Relaxed surfaces of C9Ta6Mo6InMg4Ge (Cm)

Miller indices refer to the conventional cell with roughly a = 5.3 Å, b = 9.3 Å, c = 15.2 Å, beta = 100.1°. A slab's termination, or an adsorbate's site, needn't be the most stable one. Unless it was free, the lattice is the bulk crystal's, which may come from another functional.

A (001) slab (9 C, 1 Ge, 1 In, 4 Mg, 6 Mo and 6 Ta atoms), relaxed in r2SCAN with the first 18 atoms held:
27
Lattice="5.3965 0 0 -2.6796 4.6842 0 0 0 27.152" pbc="T T F"
Mg 4.501 1.56 6.237
In 1.81 3.121 6.174
Mg -0.88 4.681 6.237
Mo 2.692 1.573 8.619
Mo 0.029 3.117 8.619
Mo 2.705 4.663 8.619
C 3.589 0.003 9.676
C 0.899 1.549 9.679
C -1.779 3.116 9.676
Ta 4.498 1.555 10.943
Ta 1.808 3.117 10.943
Ta -0.884 4.677 10.943
C 2.698 1.559 12.366
C 0.014 3.116 12.366
C 2.71 4.672 12.366
Ta 4.5 1.558 13.798
Ta 1.809 3.119 13.786
Ta -0.883 4.68 13.798
C 3.573 0.039 15.052
C 0.879 1.515 15.052
C -1.74 3.121 15.052
Mo 2.656 1.64 16.111
Mo 0.104 3.12 16.111
Mo 2.668 4.6 16.115
Ge 1.81 3.12 18.348
Mg 1.805 0 18.388
Mg -0.896 1.567 18.388

A (001) slab with C added as an adsorbate (10 C, 1 Ge, 1 In, 4 Mg, 6 Mo and 6 Ta atoms), relaxed in r2SCAN with the first 18 atoms held:
28
Lattice="5.3965 0 0 -2.6796 4.6842 0 0 0 27.152" pbc="T T F"
Mg 4.501 1.56 6.237
In 1.81 3.121 6.174
Mg -0.88 4.681 6.237
Mo 2.692 1.573 8.619
Mo 0.029 3.117 8.619
Mo 2.705 4.663 8.619
C 3.589 0.003 9.676
C 0.899 1.549 9.679
C -1.779 3.116 9.676
Ta 4.498 1.555 10.943
Ta 1.808 3.117 10.943
Ta -0.884 4.677 10.943
C 2.698 1.559 12.366
C 0.014 3.116 12.366
C 2.71 4.672 12.366
Ta 4.5 1.558 13.798
Ta 1.809 3.119 13.786
Ta -0.883 4.68 13.798
C 3.622 0.021 15.064
C 0.875 1.508 15.05
C -1.78 3.154 15.064
Mo 2.679 1.604 16.068
Mo 0.061 3.122 16.068
Mo 2.689 4.637 16.285
Ge 1.696 2.925 18.324
C 2.659 4.585 18.376
Mg 2.024 0.177 18.478
Mg -0.851 1.845 18.477

A (001) slab with C added as an adsorbate (10 C, 1 Ge, 1 In, 4 Mg, 6 Mo and 6 Ta atoms), relaxed in r2SCAN with the first 18 atoms held:
28
Lattice="5.3965 0 0 -2.6796 4.6842 0 0 0 27.152" pbc="T T F"
Mg 4.501 1.56 6.237
In 1.81 3.121 6.174
Mg -0.88 4.681 6.237
Mo 2.692 1.573 8.619
Mo 0.029 3.117 8.619
Mo 2.705 4.663 8.619
C 3.589 0.003 9.676
C 0.899 1.549 9.679
C -1.779 3.116 9.676
Ta 4.498 1.555 10.943
Ta 1.808 3.117 10.943
Ta -0.884 4.677 10.943
C 2.698 1.559 12.366
C 0.014 3.116 12.366
C 2.71 4.672 12.366
Ta 4.5 1.558 13.798
Ta 1.809 3.119 13.786
Ta -0.883 4.68 13.798
C 3.592 0.005 14.946
C 0.905 1.547 15.105
C -1.78 3.112 15.106
Mo 0.067 3.187 16.137
Mo 2.632 4.667 16.137
Mo 2.735 1.5 16.17
C 3.575 0.034 17.497
Mg -0.785 1.587 18.595
Ge 1.733 3.228 18.557
Mg -0.967 4.59 18.597

A (001) slab with O added as an adsorbate (9 C, 1 Ge, 1 In, 4 Mg, 6 Mo, 1 O and 6 Ta atoms), relaxed in r2SCAN with the first 18 atoms held:
28
Lattice="5.3965 0 0 -2.6796 4.6842 0 0 0 27.152" pbc="T T F"
Mg 4.501 1.56 6.237
In 1.81 3.121 6.174
Mg -0.88 4.681 6.237
Mo 2.692 1.573 8.619
Mo 0.029 3.117 8.619
Mo 2.705 4.663 8.619
C 3.589 0.003 9.676
C 0.899 1.549 9.679
C -1.779 3.116 9.676
Ta 4.498 1.555 10.943
Ta 1.808 3.117 10.943
Ta -0.884 4.677 10.943
C 2.698 1.559 12.366
C 0.014 3.116 12.366
C 2.71 4.672 12.366
Ta 4.5 1.558 13.798
Ta 1.809 3.119 13.786
Ta -0.883 4.68 13.798
C 0.877 1.513 15.04
C 3.595 0.031 15.067
C -1.759 3.136 15.067
Mo 2.656 1.623 16.104
Mo 0.089 3.111 16.104
Mo 2.688 4.634 16.145
Mg 4.458 1.619 18.423
Ge 1.647 2.841 18.376
O 2.645 4.56 18.44
Mg -0.809 4.673 18.422

A (001) slab with O added as an adsorbate (9 C, 1 Ge, 1 In, 4 Mg, 6 Mo, 1 O and 6 Ta atoms), relaxed in r2SCAN with the first 21 atoms held:
28
Lattice="5.3965 0 0 -2.6796 4.6842 0 0 0 27.152" pbc="T T F"
Mg 4.497 1.557 6.258
Ge 1.813 3.125 6.302
Mg -0.882 4.677 6.258
Mo 2.658 1.636 8.537
Mo 0.1 3.12 8.537
Mo 2.671 4.605 8.538
C 3.574 0.03 9.597
C 0.886 1.528 9.601
C -1.749 3.117 9.597
Ta 4.5 1.558 10.854
Ta 1.809 3.119 10.866
Ta -0.883 4.68 10.854
C 2.698 1.559 12.286
C 0.014 3.116 12.286
C 2.71 4.672 12.286
Ta 4.498 1.555 13.709
Ta 1.808 3.117 13.709
Ta -0.884 4.677 13.709
C 3.589 0.003 14.976
C 0.899 1.549 14.973
C -1.779 3.116 14.976
Mo 2.695 1.571 16.012
Mo 2.707 4.668 16.01
Mo 0.016 3.116 16.089
O -0.022 3.118 18.296
Mg 1.78 0.127 18.393
Mg 4.483 1.432 18.397
In 2.131 3.122 18.547

A (001) slab (9 C, 1 Ge, 1 In, 4 Mg, 6 Mo and 6 Ta atoms), relaxed in HSE06+D4 with the first 18 atoms held:
27
Lattice="5.3965 0 0 -2.6796 4.6842 0 0 0 27.152" pbc="T T F"
Mg 4.501 1.56 6.237
In 1.81 3.121 6.174
Mg -0.88 4.681 6.237
Mo 2.692 1.573 8.619
Mo 0.029 3.117 8.619
Mo 2.705 4.663 8.619
C 3.589 0.003 9.676
C 0.899 1.549 9.679
C -1.779 3.116 9.676
Ta 4.498 1.555 10.943
Ta 1.808 3.117 10.943
Ta -0.884 4.677 10.943
C 2.698 1.559 12.366
C 0.014 3.116 12.366
C 2.71 4.672 12.366
Ta 4.5 1.558 13.798
Ta 1.809 3.119 13.786
Ta -0.883 4.68 13.798
C 3.573 0.039 15.039
C 0.879 1.516 15.04
C -1.74 3.121 15.039
Mo 2.655 1.642 16.073
Mo 0.107 3.12 16.073
Mo 2.667 4.598 16.078
Mg 1.806 0 18.299
Mg -0.896 1.568 18.299
Ge 1.809 3.118 18.287

A (001) slab with C added as an adsorbate (10 C, 1 Ge, 1 In, 4 Mg, 6 Mo and 6 Ta atoms), relaxed in HSE06+D4 with the first 18 atoms held:
28
Lattice="5.3965 0 0 -2.6796 4.6842 0 0 0 27.152" pbc="T T F"
Mg 4.501 1.56 6.237
In 1.81 3.121 6.174
Mg -0.88 4.681 6.237
Mo 2.692 1.573 8.619
Mo 0.029 3.117 8.619
Mo 2.705 4.663 8.619
C 3.589 0.003 9.676
C 0.899 1.549 9.679
C -1.779 3.116 9.676
Ta 4.498 1.555 10.943
Ta 1.808 3.117 10.943
Ta -0.884 4.677 10.943
C 2.698 1.559 12.366
C 0.014 3.116 12.366
C 2.71 4.672 12.366
Ta 4.5 1.558 13.798
Ta 1.809 3.119 13.786
Ta -0.883 4.68 13.798
C 0.875 1.509 15.03
C 3.617 0.024 15.051
C -1.776 3.152 15.051
Mo 2.672 1.611 16.031
Mo 0.072 3.119 16.031
Mo 2.69 4.639 16.234
Ge 1.705 2.94 18.238
C 2.669 4.603 18.291
Mg 2.028 0.18 18.407
Mg -0.851 1.849 18.406

A (001) slab with O added as an adsorbate (9 C, 1 Ge, 1 In, 4 Mg, 6 Mo, 1 O and 6 Ta atoms), relaxed in HSE06+D4 with the first 18 atoms held:
28
Lattice="5.3965 0 0 -2.6796 4.6842 0 0 0 27.152" pbc="T T F"
Mg 4.501 1.56 6.237
In 1.81 3.121 6.174
Mg -0.88 4.681 6.237
Mo 2.692 1.573 8.619
Mo 0.029 3.117 8.619
Mo 2.705 4.663 8.619
C 3.589 0.003 9.676
C 0.899 1.549 9.679
C -1.779 3.116 9.676
Ta 4.498 1.555 10.943
Ta 1.808 3.117 10.943
Ta -0.884 4.677 10.943
C 2.698 1.559 12.366
C 0.014 3.116 12.366
C 2.71 4.672 12.366
Ta 4.5 1.558 13.798
Ta 1.809 3.119 13.786
Ta -0.883 4.68 13.798
C 0.876 1.511 15.026
C 3.593 0.029 15.05
C -1.759 3.134 15.05
Mo 2.655 1.624 16.064
Mo 0.091 3.111 16.064
Mo 2.685 4.629 16.101
Mg 4.463 1.613 18.339
Ge 1.65 2.846 18.308
Mg -0.816 4.675 18.338
O 2.642 4.555 18.372
